Relaxed structures from a DFT study of a Si dangling bond (backed by three Si, a model of the Pb1 centre) near the interface of Si4O5N2 on Si(001)

They can include metastable forms and reference structures, such as a clean host or a free molecule. Learned potentials proposed many of the starting structures, and made any amorphous part.

A reaction's end (H7N22O54Si154, charge -1), relaxed in r2SCAN:
237
Lattice="11.5491 0 0 0 11.5491 0 -0.5436 -0.5228 28.8671" pbc="T T T"
O 10.883 7.321 0.188
O 3.559 11.283 0.53
Si 9.274 3.851 0.578
O 5.184 6.012 0.586
Si 10.005 11.426 0.62
Si 2.214 3.529 0.65
Si 4.592 7.52 0.67
Si 5.149 11.226 0.697
Si 1.807 11.337 0.687
Si 5.227 3.262 0.823
O 0.027 11.362 0.814
Si 9.427 7.446 1.025
Si 2.287 7.552 1.011
Si 9.421 1.829 1.864
O 5.578 8.025 1.87
Si 5.479 5.219 2.034
Si 1.799 5.496 2.007
Si 9.419 9.546 2.024
Si 1.83 1.705 2.069
Si 5.539 1.466 2.175
Si 9.37 5.513 2.236
Si 1.8 9.504 2.171
Si 5.599 9.613 2.339
Si 11.359 1.83 3.313
Si 7.552 1.769 3.356
Si 11.41 5.548 3.413
Si 7.385 5.592 3.436
Si 11.353 9.457 3.408
Si 3.649 1.691 3.547
Si 3.643 5.54 3.494
Si 7.595 9.59 3.514
Si 3.63 9.568 3.63
Si 11.35 11.433 4.716
Si 7.482 3.668 4.794
Si 11.379 3.66 4.804
Si 3.67 7.528 4.818
Si 11.361 7.518 4.759
Si 7.485 7.565 4.771
Si 7.569 -0.066 4.854
Si 3.676 3.643 4.871
Si 3.622 11.425 4.988
Si 9.432 7.518 6.132
Si 1.732 3.666 6.205
Si 5.599 3.663 6.217
Si 9.436 3.69 6.157
Si 1.724 7.528 6.156
Si 5.591 7.543 6.182
Si 1.651 11.423 6.203
Si 5.619 11.416 6.207
Si 9.492 11.433 6.178
Si 1.734 5.617 7.549
Si 9.438 5.617 7.536
Si 1.698 9.472 7.506
Si 5.596 9.474 7.543
Si 9.446 9.47 7.499
Si 1.714 1.762 7.582
Si 5.603 1.753 7.587
Si 9.459 1.78 7.561
Si 5.606 5.617 7.55
Si 3.659 1.744 8.912
Si 7.528 1.748 8.924
Si 11.367 1.77 8.949
Si 3.67 5.625 8.916
Si 7.523 5.622 8.919
Si 11.36 5.622 8.924
Si 3.629 9.49 8.861
Si 7.529 9.482 8.89
Si 11.357 9.478 8.893
Si 3.644 7.592 10.248
Si -0.176 -0.17 10.304
Si 3.648 -0.175 10.278
Si 7.518 -0.168 10.307
Si -0.173 3.686 10.289
Si 3.668 3.667 10.257
Si 7.515 3.675 10.256
Si -0.174 7.581 10.266
Si 7.524 7.573 10.261
Si 9.431 3.639 11.604
Si 1.765 3.651 11.64
Si 5.591 3.68 11.617
Si 9.456 7.6 11.616
Si 5.576 7.653 11.596
Si 1.757 -0.177 11.687
Si 5.559 -0.166 11.653
Si 9.451 -0.162 11.673
Si 1.74 7.557 11.657
Si 9.476 5.608 12.834
Si 5.533 5.691 12.84
Si 5.559 1.754 13.011
Si 9.438 1.756 13.048
Si 1.751 5.583 12.964
Si 1.742 1.749 13.062
Si 1.798 9.459 13.083
Si 5.611 9.517 13.103
Si 9.444 9.488 13.067
Si 7.512 5.771 14.037
Si -0.219 5.436 14.248
Si 3.693 5.67 14.309
Si -0.19 1.705 14.44
Si 7.477 1.722 14.379
Si 3.672 1.808 14.437
Si -0.159 9.416 14.4
Si 3.711 9.455 14.527
Si 7.553 9.619 14.511
Si 7.329 3.857 15.287
Si -0.128 7.36 15.531
Si 7.53 7.543 15.591
Si 3.611 3.805 15.75
Si -0.188 -0.24 15.813
Si 3.734 -0.105 15.82
Si -0.266 3.61 15.836
Si 3.735 7.47 15.877
Si 7.62 -0.019 16.057
Si 9.067 3.857 16.751
Si 5.623 4.442 16.802
Si 9.487 7.08 16.783
Si 1.683 6.88 16.934
Si 1.745 0.165 17.033
Si 5.783 6.795 16.953
H 1.728 1.664 17.05
Si 1.702 4.368 17.07
Si 5.58 -0.045 17.314
N 9.289 5.424 17.422
Si 9.682 -0.043 17.485
O 8.303 2.755 17.781
O 1.37 7.846 18.237
O 5.364 10.107 18.215
N 5.651 1.34 18.435
O 6.043 3.95 18.351
N 9.778 7.629 18.423
O 10.242 1.114 18.543
O 6.293 6.967 18.511
O 9.479 10.23 18.47
Si 6.902 2.595 18.61
O 1.981 3.705 18.557
Si 9.705 6.001 18.957
Si 1.845 -0.061 19.372
Si 9.392 8.931 19.432
O 11.136 5.439 19.473
N 3.562 -0.109 19.621
O 3.417 8.663 19.569
Si 4.431 9.935 19.559
Si 1.808 8.37 19.698
Si 4.542 1.316 19.8
Si 7.142 7.054 19.895
Si 10.868 1.318 20.047
N 1.047 1.482 19.961
Si 1.925 3.034 20.038
N 7.802 8.659 20.019
O 7.407 2.316 20.113
N 8.491 5.918 20.135
N 1.188 9.985 20.073
N 3.487 2.52 20.578
O 1.363 7.096 20.687
O 7.563 -0.305 20.805
Si 0.447 5.698 20.834
O 10.375 9.022 20.775
O 5.417 9.701 20.818
O 10.605 -0.011 20.921
O 10.149 2.498 20.904
H 6.142 6.827 20.938
O 1.326 4.289 20.982
Si 7.022 9.741 21.076
Si 7.054 1.181 21.24
Si -0.1 10.191 21.204
N 5.373 1.152 21.349
Si 9.02 5.649 21.747
N 10.756 5.879 22.046
H 2.905 0.521 22.094
Si 3.887 1.607 22.086
O 8.632 4.155 22.232
Si 9.259 2.671 22.277
O 8.001 1.65 22.461
O 8.095 6.702 22.554
O 7.33 9.276 22.608
O 0.537 10.379 22.693
Si 7.236 7.824 23.331
O 5.646 7.45 23.376
O 10.179 2.441 23.572
O 3.968 2.043 23.652
Si 10.968 6.177 23.741
H 1.2 4.678 23.799
O 10.818 7.761 24.101
Si 1.017 10.903 24.187
H 7.091 4.383 24.337
N 0.865 5.472 24.331
O 2.528 -0.057 24.37
O 3.24 8.12 24.354
O 9.643 5.545 24.453
O 0.073 0.578 24.643
Si 4.716 7.529 24.704
Si 3.593 1.045 24.932
N 7.85 7.756 24.924
Si 10.494 1.682 24.966
N 7.113 4.963 25.163
N 0.899 9.501 25.152
Si 8.39 6.092 25.33
O 4.917 0.269 25.442
O 4.601 6.032 25.359
Si 10.927 8.769 25.381
O 9.818 9.934 25.479
O 9.227 0.929 25.63
Si 2.223 8.528 25.576
N 5.393 8.618 25.844
O 10.983 2.825 25.982
Si 1.352 5.566 25.993
Si 7.074 8.843 26.039
N 7.289 10.561 25.983
O 3.029 1.973 26.126
Si 5.732 5.151 26.159
O 1.82 7.095 26.221
Si 8.903 11.026 26.279
O 2.486 4.49 26.411
Si 5.966 -0.077 26.655
O 10.896 7.924 26.75
O 2.996 9.396 26.685
N 5.102 3.68 26.783
Si 3.408 3.297 27.026
N 0.001 5.272 27.032
N 8.876 6.157 26.952
Si 4.491 9.118 27.214
O 6.523 1.319 27.269
Si -0.387 3.627 27.372
O 6.292 6.056 27.394
Si 10.458 6.526 27.457
O 7.485 8.39 27.549
Si 6.099 2.765 27.911
N 5.208 10.529 27.9
O 9.147 11.028 27.879
Si 7.623 6.8 27.951
H 1.138 10.845 28.075
O 0.777 2.853 28.156
O 4.411 7.904 28.26
O 7.453 3.488 28.424
O 9.929 3.566 28.385
H 1.259 7.173 28.496
N 3.22 2.979 28.734

A reaction's end (H7N22O54Si154, charge -1), relaxed in r2SCAN:
237
Lattice="11.5491 0 0 0 11.5491 0 -0.5436 -0.5228 28.8671" pbc="T T T"
O 10.913 7.294 0.154
O 0.417 11.303 0.259
O 3.273 11.29 0.312
Si 10.302 11.412 0.506
Si 2.219 3.667 0.645
Si 9.3 3.84 0.558
O 5.142 6.034 0.583
Si 4.577 7.546 0.629
Si 4.942 11.255 0.635
Si 5.2 3.3 0.822
Si 1.837 0.121 0.97
Si 9.47 7.446 1.004
Si 2.282 7.629 0.973
Si 9.559 1.781 1.795
O 5.549 8.089 1.811
Si 5.481 5.242 2.031
Si 1.782 5.589 2.007
Si 9.554 9.576 1.961
Si 5.478 1.463 2.114
Si 1.832 1.995 2.238
Si 9.373 5.511 2.22
H 1.798 10.686 2.16
Si 5.545 9.669 2.292
Si 1.839 9.16 2.634
Si 7.577 1.723 3.248
Si 11.339 1.85 3.399
Si 7.39 5.603 3.415
Si 11.394 5.571 3.421
Si 7.627 9.628 3.396
Si 3.651 5.557 3.487
Si 3.701 1.71 3.613
Si 11.285 9.427 3.573
Si 3.764 9.536 3.814
Si 7.481 3.647 4.735
Si 7.505 7.594 4.726
Si 7.588 -0.071 4.807
Si 11.371 11.45 4.795
Si 3.69 3.678 4.9
Si 11.372 3.703 4.85
Si 3.704 7.474 4.915
Si 11.329 7.467 4.859
Si 3.646 11.449 5.066
Si 9.475 -0.109 6.195
Si 1.738 3.678 6.232
Si 5.633 3.673 6.217
Si 9.405 3.696 6.16
Si 1.73 7.523 6.207
Si 5.654 7.532 6.214
Si 9.384 7.518 6.186
Si 5.668 11.425 6.226
Si 1.671 11.423 6.268
Si 9.437 9.479 7.518
Si 1.72 1.78 7.614
Si 5.624 1.768 7.594
Si 9.453 1.791 7.57
Si 1.739 5.614 7.587
Si 5.644 5.608 7.571
Si 9.417 5.608 7.561
Si 1.712 9.462 7.55
Si 5.616 9.477 7.555
Si 3.678 1.748 8.923
Si 7.534 1.76 8.945
Si 3.692 5.627 8.929
Si 11.354 5.616 8.938
Si 3.651 9.487 8.884
Si 7.535 9.49 8.918
Si 11.353 9.483 8.912
Si 11.36 1.774 8.961
Si 7.53 5.613 8.963
Si -0.181 -0.162 10.322
Si 3.656 -0.171 10.292
Si 7.517 -0.16 10.329
Si -0.171 3.686 10.308
Si 3.683 3.67 10.272
Si 7.52 3.672 10.293
Si -0.176 7.58 10.277
Si 3.659 7.588 10.271
Si 7.532 7.576 10.284
Si 1.771 3.65 11.648
Si 9.437 3.637 11.629
Si 5.595 3.68 11.642
Si 9.461 7.605 11.632
Si 5.586 7.654 11.617
Si 1.759 -0.172 11.692
Si 5.56 -0.159 11.671
Si 9.451 -0.154 11.69
Si 1.744 7.558 11.66
Si 9.48 5.612 12.847
Si 5.537 5.691 12.857
Si 5.556 1.755 13.027
Si 1.753 5.585 12.968
Si 1.747 1.75 13.072
Si 9.441 1.756 13.068
Si 1.8 9.461 13.081
Si 5.613 9.522 13.115
Si 9.444 9.492 13.079
Si 7.516 5.771 14.053
Si -0.215 5.438 14.258
Si 3.691 5.674 14.319
Si 7.476 1.724 14.392
Si -0.154 9.419 14.404
Si -0.185 1.707 14.453
Si 3.673 1.811 14.452
Si 3.708 9.458 14.533
Si 7.553 9.623 14.524
Si 7.324 3.857 15.3
Si -0.128 7.365 15.534
Si 7.523 7.547 15.599
Si -0.188 -0.24 15.819
Si 3.736 -0.104 15.829
Si -0.264 3.613 15.846
Si 3.609 3.808 15.759
Si 3.728 7.476 15.882
Si 7.62 -0.018 16.065
Si 9.066 3.858 16.756
Si 5.62 4.446 16.811
Si 9.483 7.086 16.777
Si 1.68 6.879 16.933
Si 1.745 0.174 17.033
Si 5.774 6.796 16.954
H 1.724 1.671 17.064
Si 1.699 4.378 17.07
Si 5.582 -0.045 17.319
N 9.282 5.429 17.42
Si 9.678 -0.04 17.481
O 8.306 2.765 17.804
O 1.364 7.846 18.24
O 5.366 10.111 18.232
N 5.653 1.34 18.447
O 6.036 3.954 18.364
N 9.771 7.634 18.424
O 10.239 1.117 18.545
O 6.273 6.976 18.519
O 9.475 10.239 18.48
Si 6.9 2.602 18.619
O 1.978 3.716 18.563
Si 9.697 6.006 18.95
Si 1.842 -0.056 19.365
Si 9.385 8.935 19.428
O 11.127 5.437 19.466
N 3.557 -0.106 19.634
O 3.411 8.666 19.582
Si 4.425 9.938 19.566
Si 1.801 8.373 19.694
Si 4.54 1.317 19.802
Si 7.132 7.06 19.889
Si 10.865 1.323 20.043
N 1.043 1.487 19.965
Si 1.92 3.038 20.036
N 7.796 8.663 20.022
O 7.398 2.325 20.128
N 8.48 5.921 20.13
N 1.181 9.989 20.065
N 3.483 2.525 20.581
O 1.352 7.1 20.69
O 7.556 -0.301 20.814
Si 0.441 5.699 20.82
O 10.365 9.025 20.777
O 5.408 9.702 20.831
O 10.6 -0.002 20.926
O 10.144 2.504 20.901
H 6.146 6.833 20.946
O 1.322 4.294 20.987
Si 7.014 9.744 21.074
Si 7.044 1.185 21.246
Si -0.108 10.195 21.187
N 5.365 1.155 21.361
Si 9.009 5.645 21.732
N 10.744 5.871 22.031
H 2.893 0.529 22.101
Si 3.876 1.615 22.081
O 8.62 4.157 22.235
Si 9.25 2.673 22.267
O 7.997 1.65 22.469
O 8.099 6.694 22.568
O 7.322 9.277 22.611
O 0.537 10.375 22.678
Si 7.23 7.822 23.319
O 5.641 7.437 23.363
O 10.177 2.454 23.565
O 3.946 2.056 23.652
H 1.276 4.767 23.723
Si 10.958 6.174 23.715
O 10.794 7.761 24.06
Si 1.009 10.898 24.164
H 7.079 4.393 24.325
N 0.864 5.485 24.305
O 3.224 8.098 24.334
O 2.517 -0.063 24.375
O 9.653 5.545 24.466
O 0.059 0.564 24.632
Si 4.708 7.524 24.683
Si 3.583 1.048 24.918
Si 10.492 1.681 24.945
N 7.835 7.759 24.922
N 0.876 9.493 25.128
N 7.112 4.963 25.157
Si 8.385 6.096 25.316
Si 10.9 8.767 25.335
O 4.916 0.278 25.422
O 4.604 6.04 25.368
O 9.786 9.93 25.419
Si 2.196 8.512 25.543
O 9.214 0.936 25.61
N 5.377 8.64 25.809
O 11.017 2.797 25.975
Si 1.352 5.564 25.96
Si 7.058 8.842 26.034
N 7.273 10.565 26.028
O 3.029 1.958 26.135
Si 5.737 5.153 26.158
O 1.816 7.09 26.226
Si 8.902 11.027 26.243
O 2.483 4.482 26.373
O 2.959 9.4 26.646
Si 5.931 -0.071 26.659
O 10.875 7.925 26.71
N 5.104 3.678 26.774
N 8.867 6.165 26.94
Si 3.411 3.303 27.002
N 0.007 5.273 27
Si 4.453 9.115 27.164
O 6.495 1.307 27.296
Si -0.389 3.633 27.346
O 6.296 6.042 27.407
Si 10.455 6.521 27.42
O 7.448 8.39 27.551
O 9.243 11.005 27.831
Si 6.081 2.762 27.924
N 5.088 10.55 27.883
Si 7.625 6.803 27.95
O 0.744 2.871 28.195
O 4.378 7.884 28.186
O 9.891 3.597 28.307
O 7.442 3.457 28.45
H 1.149 7.505 28.552
N 3.203 3.021 28.712

A reaction's end (H7N22O54Si154, charge -1), relaxed in r2SCAN:
237
Lattice="11.5491 0 0 0 11.5491 0 -0.5436 -0.5228 28.8671" pbc="T T T"
O 10.865 7.348 0.129
O 3.3 11.368 0.34
O 0.357 11.498 0.41
Si 10.268 11.457 0.536
Si 9.285 3.858 0.574
O 5.094 6.042 0.591
Si 4.938 11.261 0.636
Si 2.192 3.582 0.696
Si 4.462 7.548 0.668
Si 5.186 3.299 0.838
Si 2.153 7.543 0.787
Si 9.442 7.469 1.007
Si 1.844 11.349 1.168
Si 9.528 1.814 1.836
O 5.528 8.074 1.816
Si 5.452 5.267 2.026
Si 1.838 5.581 2.028
Si 9.545 9.592 1.978
Si 5.479 1.47 2.146
Si 9.398 5.534 2.23
Si 1.856 1.833 2.266
Si 1.836 9.32 2.28
Si 5.512 9.651 2.283
Si 7.566 1.735 3.283
Si 11.354 1.863 3.414
Si 7.39 5.612 3.401
Si 11.438 5.559 3.417
Si 7.599 9.654 3.387
Si 3.647 5.562 3.519
Si 11.38 9.448 3.478
Si 3.707 1.737 3.662
Si 3.645 9.564 3.712
Si 7.493 3.666 4.741
Si 7.496 7.611 4.702
Si 7.577 -0.068 4.821
Si 11.36 7.502 4.798
Si 11.372 11.436 4.763
Si 3.726 3.698 4.939
Si 11.383 3.71 4.855
Si 3.693 7.522 4.864
Si 3.645 11.436 5.046
Si 9.412 7.534 6.127
Si 1.67 -0.112 6.247
Si 9.485 -0.113 6.179
Si 1.754 3.685 6.234
Si 5.657 3.671 6.241
Si 9.42 3.704 6.16
Si 1.735 7.536 6.183
Si 5.633 7.558 6.179
Si 5.655 11.424 6.225
Si 9.421 5.633 7.538
Si 1.707 9.476 7.531
Si 9.446 9.477 7.506
Si 1.728 1.782 7.608
Si 5.639 1.761 7.604
Si 9.46 1.789 7.562
Si 1.745 5.631 7.575
Si 5.65 5.634 7.558
Si 5.621 9.479 7.553
Si 3.684 1.753 8.92
Si 7.549 1.752 8.949
Si 3.697 5.636 8.916
Si 11.356 5.633 8.925
Si 3.648 9.496 8.868
Si 7.542 9.489 8.91
Si 11.358 9.486 8.902
Si 11.369 1.779 8.955
Si 7.537 5.634 8.951
Si -0.173 -0.161 10.312
Si 3.662 -0.169 10.283
Si 7.532 -0.164 10.325
Si -0.173 3.696 10.293
Si 3.687 3.678 10.259
Si 7.527 3.681 10.275
Si -0.172 7.588 10.273
Si 3.661 7.598 10.255
Si 7.537 7.584 10.284
Si 9.44 3.645 11.62
Si 1.773 3.658 11.636
Si 5.601 3.685 11.628
Si 9.467 7.607 11.634
Si 5.585 7.661 11.61
Si 1.766 -0.171 11.687
Si 5.568 -0.161 11.663
Si 9.462 -0.158 11.689
Si 1.749 7.561 11.657
Si 9.484 5.614 12.846
Si 5.541 5.695 12.848
Si 5.566 1.758 13.018
Si 1.757 5.587 12.964
Si 1.748 1.755 13.061
Si 9.445 1.76 13.059
Si 1.805 9.463 13.083
Si 5.618 9.523 13.114
Si 9.454 9.494 13.082
Si 7.518 5.773 14.046
Si -0.211 5.437 14.254
Si 3.697 5.671 14.311
Si -0.182 1.708 14.445
Si 7.481 1.723 14.386
Si 3.676 1.811 14.439
Si -0.148 9.419 14.408
Si 3.715 9.458 14.531
Si 7.558 9.623 14.52
Si 7.329 3.857 15.291
Si -0.123 7.361 15.534
Si 7.531 7.547 15.596
Si -0.184 -0.237 15.818
Si 3.737 -0.102 15.822
Si -0.262 3.611 15.841
Si 3.613 3.806 15.751
Si 3.736 7.471 15.878
Si 7.621 -0.016 16.065
Si 9.066 3.855 16.754
Si 5.624 4.442 16.806
Si 9.488 7.081 16.781
Si 1.687 6.874 16.933
Si 1.749 0.172 17.033
Si 5.782 6.795 16.953
H 1.733 1.671 17.051
Si 1.705 4.367 17.072
Si 5.58 -0.046 17.32
N 9.284 5.425 17.417
Si 9.68 -0.043 17.486
O 8.302 2.758 17.79
O 1.37 7.839 18.235
O 5.36 10.104 18.219
N 5.649 1.337 18.443
O 6.04 3.949 18.355
N 9.773 7.627 18.423
O 10.238 1.115 18.544
O 6.282 6.97 18.512
O 9.473 10.229 18.469
Si 6.9 2.594 18.617
O 1.986 3.7 18.557
Si 9.698 5.999 18.953
Si 1.843 -0.062 19.368
Si 9.385 8.929 19.43
O 11.131 5.431 19.459
N 3.559 -0.112 19.627
O 3.412 8.658 19.574
Si 4.426 9.931 19.563
Si 1.802 8.365 19.695
Si 4.539 1.312 19.808
Si 7.134 7.052 19.893
Si 10.864 1.317 20.048
N 1.043 1.479 19.961
Si 1.923 3.03 20.038
N 7.797 8.656 20.02
O 7.404 2.313 20.121
N 8.48 5.911 20.128
N 1.18 9.982 20.056
N 3.483 2.516 20.583
O 1.349 7.091 20.683
O 7.556 -0.31 20.81
Si 0.437 5.689 20.823
O 10.37 9.018 20.77
O 5.411 9.695 20.822
O 10.597 -0.015 20.915
O 10.146 2.495 20.909
H 6.136 6.824 20.938
O 1.323 4.285 20.977
Si 7.016 9.735 21.079
Si 7.049 1.176 21.247
Si -0.104 10.187 21.189
N 5.369 1.151 21.359
Si 9.006 5.638 21.739
N 10.741 5.851 22.029
H 2.903 0.514 22.098
Si 3.88 1.605 22.091
O 8.612 4.148 22.233
Si 9.253 2.669 22.28
O 8.001 1.64 22.466
O 8.088 6.694 22.553
O 7.321 9.268 22.611
O 0.551 10.379 22.666
Si 7.229 7.815 23.333
O 5.641 7.432 23.374
O 10.174 2.455 23.579
O 3.945 2.049 23.657
Si 10.95 6.185 23.715
H 1.241 4.756 23.765
O 10.778 7.788 23.974
Si 1.012 10.89 24.167
H 7.033 4.407 24.314
N 0.849 5.501 24.327
O 3.221 8.079 24.331
O 2.515 -0.061 24.376
O 9.638 5.565 24.463
O 0.05 0.551 24.617
Si 4.702 7.512 24.696
Si 3.579 1.045 24.936
N 7.84 7.752 24.928
Si 10.492 1.669 24.957
N 0.869 9.474 25.11
N 7.086 4.955 25.161
Si 8.366 6.081 25.332
Si 10.882 8.754 25.285
O 4.919 0.284 25.43
O 4.583 6.02 25.361
O 9.787 9.933 25.416
Si 2.197 8.506 25.544
O 9.21 0.929 25.613
N 5.381 8.61 25.832
O 11.032 2.771 25.99
Si 1.333 5.568 25.996
Si 7.058 8.832 26.047
N 7.272 10.556 26.036
O 3.015 1.958 26.143
Si 5.71 5.143 26.169
O 1.805 7.095 26.239
Si 8.901 11.02 26.255
O 2.457 4.472 26.397
O 10.812 7.841 26.599
O 2.993 9.424 26.594
Si 5.932 -0.072 26.671
N 5.08 3.671 26.796
Si 3.383 3.295 27.035
N -0.024 5.244 27.01
N 8.829 6.115 26.96
Si 4.452 9.106 27.185
O 6.495 1.311 27.308
Si -0.395 3.606 27.367
O 6.258 6.042 27.413
Si 10.424 6.494 27.413
O 7.459 8.374 27.558
H 0.862 9.523 27.784
O 9.242 11.007 27.843
Si 6.065 2.761 27.94
N 5.098 10.55 27.89
Si 7.595 6.783 27.962
H 0.931 8.863 28.125
O 0.717 2.843 28.237
O 4.349 7.914 28.241
O 9.863 3.558 28.303
O 7.411 3.471 28.491
N 3.179 2.99 28.743

A reaction's end (H7N22O54Si154, charge -1), relaxed in r2SCAN:
237
Lattice="11.5491 0 0 0 11.5491 0 -0.5436 -0.5228 28.8671" pbc="T T T"
O 10.91 7.261 0.153
O 3.306 11.339 0.345
O 0.403 11.385 0.324
Si 2.257 4.025 0.443
Si 10.315 11.444 0.512
Si 9.306 3.849 0.565
O 5.104 6.022 0.607
Si 4.941 11.26 0.64
Si 4.531 7.536 0.681
Si 5.17 3.242 0.802
Si 9.478 7.444 1.007
Si 2.24 7.635 1.101
Si 1.854 11.474 1.161
Si 9.585 1.812 1.828
O 5.542 8.071 1.85
Si 5.422 5.21 2.035
Si 9.563 9.587 1.961
Si 1.868 2.036 2.107
Si 5.486 1.456 2.16
Si 9.373 5.521 2.244
Si 1.732 5.614 2.189
Si 5.528 9.664 2.291
Si 1.818 9.518 2.397
Si 7.591 1.731 3.265
Si 11.425 1.895 3.381
Si 7.362 5.604 3.408
Si 7.617 9.658 3.385
Si 11.348 5.601 3.531
Si 11.34 9.491 3.532
Si 3.645 1.745 3.596
Si 3.641 5.581 3.562
Si 3.688 9.594 3.757
Si 7.491 3.658 4.74
Si 7.488 7.616 4.704
Si 7.585 -0.057 4.818
Si 11.361 -0.054 4.778
Si 3.696 3.68 4.927
Si 11.363 3.699 4.883
Si 3.704 7.541 4.895
Si 11.323 7.552 4.86
Si 3.642 -0.062 5.049
Si 5.656 -0.101 6.221
Si 9.477 -0.084 6.196
Si 1.741 3.696 6.245
Si 5.639 3.68 6.224
Si 9.402 3.706 6.179
Si 1.73 7.555 6.198
Si 5.641 7.583 6.2
Si 9.379 7.567 6.166
Si 1.665 -0.097 6.251
Si 9.41 5.645 7.547
Si 1.703 9.497 7.541
Si 9.427 9.511 7.529
Si 1.717 1.793 7.619
Si 5.627 1.78 7.604
Si 9.439 1.804 7.587
Si 1.739 5.644 7.583
Si 5.645 5.642 7.554
Si 5.619 9.509 7.561
Si 3.675 1.766 8.925
Si 3.694 5.648 8.918
Si 11.348 5.646 8.929
Si 3.644 9.514 8.874
Si 7.528 9.518 8.93
Si 11.35 9.502 8.909
Si 7.528 1.771 8.963
Si 11.357 1.792 8.964
Si 7.526 5.645 8.956
Si 3.654 -0.153 10.29
Si -0.182 -0.147 10.319
Si 7.515 -0.141 10.343
Si -0.181 3.71 10.298
Si 3.68 3.691 10.263
Si 7.515 3.699 10.286
Si -0.18 7.602 10.275
Si 3.656 7.612 10.254
Si 7.525 7.6 10.285
Si 1.766 3.672 11.638
Si 5.59 3.7 11.636
Si 9.432 3.659 11.623
Si 9.457 7.62 11.632
Si 5.577 7.674 11.613
Si 1.758 -0.158 11.691
Si 5.554 -0.146 11.675
Si 9.452 -0.141 11.693
Si 1.743 7.573 11.655
Si 9.475 5.628 12.847
Si 5.53 5.71 12.853
Si 5.554 1.773 13.025
Si 1.751 5.6 12.964
Si 1.741 1.768 13.062
Si 9.438 1.775 13.062
Si 1.798 9.473 13.082
Si 5.608 9.534 13.118
Si 9.444 9.505 13.08
Si 7.51 5.788 14.046
Si -0.218 5.449 14.251
Si 3.688 5.685 14.314
Si -0.189 1.72 14.445
Si 7.474 1.736 14.385
Si 3.666 1.824 14.443
Si -0.157 9.428 14.402
Si 3.705 9.467 14.532
Si 7.551 9.633 14.519
Si 7.322 3.87 15.288
Si -0.131 7.372 15.531
Si 7.523 7.559 15.598
Si -0.192 -0.23 15.811
Si 3.727 -0.093 15.819
Si -0.268 3.623 15.838
Si 3.605 3.818 15.753
Si 3.727 7.483 15.881
Si 7.616 -0.008 16.058
Si 9.062 3.866 16.747
Si 5.617 4.453 16.803
Si 9.481 7.089 16.779
Si 1.677 6.887 16.931
Si 1.738 0.18 17.028
H 1.722 1.678 17.048
Si 5.773 6.806 16.954
Si 1.696 4.38 17.07
Si 5.575 -0.039 17.308
N 9.28 5.433 17.414
Si 9.673 -0.04 17.478
O 8.3 2.763 17.778
O 1.359 7.853 18.232
O 5.362 10.113 18.21
N 5.644 1.349 18.422
O 6.039 3.959 18.351
N 9.769 7.634 18.42
O 10.238 1.115 18.535
O 6.274 6.974 18.514
O 9.463 10.234 18.463
Si 6.897 2.601 18.603
O 1.977 3.713 18.554
Si 9.694 6.006 18.951
Si 1.837 -0.055 19.362
Si 9.378 8.935 19.425
O 11.129 5.441 19.456
N 3.555 -0.105 19.608
O 3.41 8.667 19.561
Si 4.424 9.939 19.551
Si 1.8 8.376 19.69
Si 4.535 1.321 19.785
Si 7.13 7.055 19.893
Si 10.862 1.321 20.038
N 1.04 1.488 19.953
Si 1.918 3.038 20.032
N 7.791 8.659 20.017
O 7.401 2.313 20.105
N 8.477 5.917 20.126
N 1.179 9.991 20.057
N 3.481 2.522 20.568
O 1.352 7.1 20.677
O 7.557 -0.308 20.802
Si 0.436 5.701 20.818
O 10.363 9.026 20.764
O 5.406 9.703 20.813
O 10.603 -0.006 20.917
O 10.135 2.503 20.882
H 6.133 6.827 20.938
O 1.319 4.294 20.974
Si 7.011 9.739 21.074
Si 7.044 1.178 21.23
Si -0.108 10.19 21.187
N 5.364 1.147 21.331
Si 9.007 5.646 21.738
N 10.74 5.876 22.023
H 2.889 0.516 22.07
Si 3.878 1.597 22.067
O 8.623 4.152 22.226
Si 9.25 2.667 22.259
O 7.989 1.65 22.451
O 8.086 6.701 22.551
O 7.314 9.273 22.607
O 0.536 10.351 22.672
Si 7.224 7.82 23.329
O 5.635 7.439 23.372
O 10.186 2.417 23.538
O 3.97 2.014 23.635
H 1.272 4.759 23.698
Si 10.958 6.168 23.717
O 10.784 7.751 24.067
Si 1.018 10.866 24.165
O 2.533 -0.104 24.341
H 7.09 4.368 24.336
N 0.865 5.477 24.283
O 3.227 8.081 24.346
O 9.638 5.537 24.441
O 0.07 0.539 24.62
Si 4.708 7.509 24.702
Si 3.602 0.998 24.9
Si 10.491 1.647 24.927
N 7.832 7.751 24.925
N 0.884 9.464 25.128
N 7.114 4.956 25.156
Si 8.385 6.087 25.317
O 4.936 0.233 25.405
O 4.61 6.018 25.369
Si 10.906 8.748 25.351
O 9.794 9.911 25.44
O 9.205 0.903 25.573
Si 2.198 8.478 25.561
N 5.374 8.61 25.841
Si 1.359 5.519 25.947
O 10.986 2.771 25.954
N 7.277 10.541 26.037
O 3.047 1.906 26.103
Si 7.055 8.824 26.052
Si 5.741 5.131 26.163
O 1.826 7.046 26.226
O 2.486 4.399 26.264
Si 8.903 11.011 26.252
Si 5.934 -0.093 26.665
O 10.889 7.907 26.723
O 2.955 9.37 26.663
N 5.12 3.649 26.757
N -0.022 5.241 26.943
N 8.867 6.161 26.937
Si 3.424 3.255 26.965
Si 4.446 9.092 27.197
O 6.498 1.29 27.295
Si -0.416 3.607 27.325
O 6.293 6.02 27.418
Si 10.463 6.495 27.416
O 7.449 8.37 27.565
O 9.239 11.028 27.839
Si 6.079 2.744 27.933
N 5.095 10.534 27.891
Si 7.625 6.782 27.956
O 0.678 2.839 28.207
O 4.354 7.875 28.237
O 9.844 3.617 28.27
O 7.417 3.449 28.501
H 1.913 4.863 28.63
H 1.167 7.306 28.607
N 3.221 2.898 28.658
